Relaxed surfaces of LiRh7O12 (R3)

Miller indices refer to the conventional cell with roughly a = 5.1 Å, c = 27.6 Å. A slab's termination, or an adsorbate's site, needn't be the most stable one. Unless it was free, the lattice is the bulk crystal's, which may come from another functional.

A (0001) slab (2 Li, 24 O and 14 Rh atoms, net moment 0.7 μB), relaxed in r2SCAN with the first 20 atoms held:
40
Lattice="5.1152 0 0 -2.5576 4.4299 0 0 0 31.9362" pbc="T T F"
Rh 0 0 11.464
O 0.818 1.589 12.424
O -1.591 2.927 12.424
O 0.772 4.344 12.424
Rh 2.558 1.477 13.504
Rh 0 2.953 13.737
O 1.764 0.073 14.665
O 4.17 1.491 14.665
O 1.739 2.865 14.665
Rh 0 0 15.618
Li 2.558 1.477 16.319
O 0.747 1.321 16.997
O -1.787 3.123 16.997
O 1.04 4.416 16.997
Rh 0 2.953 17.878
Rh 0 0 18.314
O -0.808 1.621 19.277
O 1.557 2.92 19.277
O -0.75 4.319 19.277
Rh 2.558 1.477 20.231
Li 0 2.953 7.405
O 3.419 0.129 7.899
O 0.96 1.405 7.899
O 3.294 2.896 7.899
Rh 0 0 8.78
Rh 2.558 1.477 8.993
O -0.787 1.382 10.128
O 1.754 3.057 10.128
O -0.967 4.42 10.128
Rh 0 2.953 11.076
Rh 0 2.953 20.627
O 3.365 0.116 21.604
O 0.975 1.458 21.604
O 3.332 2.856 21.604
Rh 0 0 22.674
Rh 2.558 1.477 22.908
O 1.581 0.073 23.922
O 4.262 1.333 23.922
O 1.83 3.025 23.922
Rh 0 2.953 24.459

A (10-14) slab (6 Li, 72 O and 42 Rh atoms), relaxed in r2SCAN with the first 40 atoms held:
120
Lattice="5.1152 0 0 0 21.7793 0 0 0 24.1563" pbc="T T F"
O 0.772 0.85 10.892
O 1.739 3.535 10.919
O 1.808 9.024 10.918
O 0.772 11.74 10.892
O 1.739 14.424 10.919
O 1.808 19.914 10.918
O 0.747 6.332 10.951
O 0.747 17.221 10.951
Li 2.558 5.677 11.189
Li 2.558 16.567 11.189
Rh 0 2.707 11.348
Rh 0 8.155 11.347
Rh 2.558 10.886 11.341
Rh 0 13.597 11.348
Rh 0 19.044 11.347
Rh 2.558 21.776 11.341
O 3.524 1.619 12.083
O 4.17 4.28 12.073
O 3.598 7.056 12.073
O 4.115 9.783 12.093
O 3.524 12.509 12.083
O 4.17 15.17 12.073
O 3.598 17.945 12.073
O 4.115 20.672 12.093
Rh 2.558 3.313 12.715
Rh 2.558 14.203 12.715
Rh 0 0.478 12.788
Rh 0 5.889 12.809
Rh 2.558 8.589 12.824
Rh 0 11.367 12.788
Rh 0 16.779 12.809
Rh 2.558 19.479 12.824
O 0.818 2.345 13.207
O 0.771 7.757 13.159
O 1.75 10.487 13.184
O 0.818 13.234 13.207
O 0.771 18.647 13.159
O 1.75 21.377 13.184
O 1.764 5.049 13.265
O 1.764 15.939 13.265
O 4.359 6.661 7.246
O 3.286 9.377 7.212
O 4.359 17.551 7.246
O 3.286 20.267 7.212
O 4.296 1.18 7.269
O 3.267 3.995 7.308
O 4.296 12.069 7.269
O 3.267 14.885 7.308
Rh 2.644 0.358 7.642
Li 5.038 3.246 7.582
Rh 2.609 5.78 7.643
Rh 5.028 8.518 7.637
Rh 2.644 11.248 7.642
Li 5.038 14.136 7.582
Rh 2.609 16.669 7.643
Rh 5.028 19.408 7.637
O 1.597 1.939 8.266
O 1.038 4.669 8.314
O 1.537 7.385 8.329
O 0.982 10.12 8.319
O 1.597 12.829 8.266
O 1.038 15.559 8.314
O 1.537 18.275 8.329
O 0.982 21.01 8.319
Rh 0.015 0.919 8.984
Rh 0.015 11.809 8.984
Rh 2.56 3.503 9.082
Rh 0.005 6.203 9.078
Rh 2.538 8.962 9.051
Rh 2.56 14.393 9.082
Rh 0.005 17.092 9.078
Rh 2.538 19.851 9.051
O 3.332 5.366 9.413
O 3.332 16.256 9.413
O 4.327 2.662 9.543
O 4.298 8.066 9.455
O 3.362 10.814 9.473
O 4.327 13.552 9.543
O 4.298 18.955 9.455
O 3.362 21.704 9.473
O 3.359 3.293 14.536
O 3.359 14.183 14.536
O 4.233 5.993 14.633
O 3.306 8.764 14.648
O 4.233 16.883 14.633
O 3.306 19.653 14.648
O 4.344 0.575 14.656
O 4.344 11.464 14.656
Li 0.036 8.056 14.883
Li 0.036 18.945 14.883
Rh 5.108 2.433 15.078
Rh 2.528 5.06 15.107
Rh 2.523 10.562 15.091
Rh 5.108 13.323 15.078
Rh 2.528 15.949 15.107
Rh 2.523 21.452 15.091
O 1.562 6.658 15.788
O 1.013 9.45 15.794
O 1.562 17.548 15.788
O 1.013 20.34 15.794
O 1.546 1.299 15.884
O 0.922 4.045 15.874
O 1.546 12.188 15.884
O 0.922 14.934 15.874
Rh 4.991 5.734 16.434
Rh 2.639 8.233 16.445
Rh 4.991 16.623 16.434
Rh 2.639 19.122 16.445
Rh 5.045 0.108 16.489
Rh 5.045 10.998 16.489
Rh 2.579 2.901 16.585
Rh 2.579 13.79 16.585
O 4.288 1.991 16.851
O 3.331 10.097 16.876
O 4.288 12.88 16.851
O 3.331 20.986 16.876
O 3.319 4.716 16.956
O 3.319 15.606 16.956
O 4.125 7.29 17.082
O 4.125 18.179 17.082
